Monoclinic La2AgSb2O from first principles

La2AgSb2O was built from La2AgP2O (C2/m; itself a constructed crystal) by replacing P by Sb.

The geometry is from PBEsol (VASP, 520 eV cutoff) under symmetry constraints. Values from the machine-learned potential SevenNet-0 follow a separate relaxation.

Computing times, on virtual CPUs of a shared Intel Xeon server
Method | k-points | One run
PBEsol (VASP) | 8×8×8 | 5.7 min on 16 CPUs
r2SCAN (VASP) | 8×8×8 | 16 min on 16 CPUs
SevenNet-0 | n/a | under 1 s on 1 CPU
One run is the wall time to compute the 12-atom cell from scratch, at fixed geometry with those k-points, plus any analysis of its bands, orbitals and charges, which differs between methods.

An atom moved by 0.8 Å as the cell relaxed, so its bonds may not be those that it was built with. The density of states is a broadened average over interpolated bands, and can be 20% or more from the value at the Fermi level itself.

The crystal is monoclinic (C2/m). Its primitive cell in POSCAR format:
La2AgSb2O
1.0
0 -4.4521 0
-7.938 2.226 0.5626
-0.5565 2.226 -8.3295
O Sb Ag La
2 4 2 4
Direct
0.7242 0.0659 0.3825
0.2758 0.9341 0.6175
0.8686 0.7659 0.9714
0.1314 0.2341 0.0286
0.5319 0.6504 0.4135
0.4681 0.3496 0.5865
0.66 0.4089 0.911
0.34 0.5911 0.089
0.8585 0.045 0.6719
0.1415 0.955 0.3281
0.8231 0.3508 0.2954
0.1769 0.6492 0.7046

Property | PBEsol | SevenNet-0
Formation energy (eV/atom) | −1.584 | −1.596
Volume per atom (Å³) | 24.65 | 26.34
Bulk modulus (GPa) | n/a | 51
Density of states within 0.4 eV of E_F (states/eV per atom) | 0.17 | n/a

It has no band gap in PBEsol, and the states at the Fermi level are mainly Sb p and La d.

At 0 K, SevenNet-0 finds no imaginary vibration in a supercell of 24 atoms.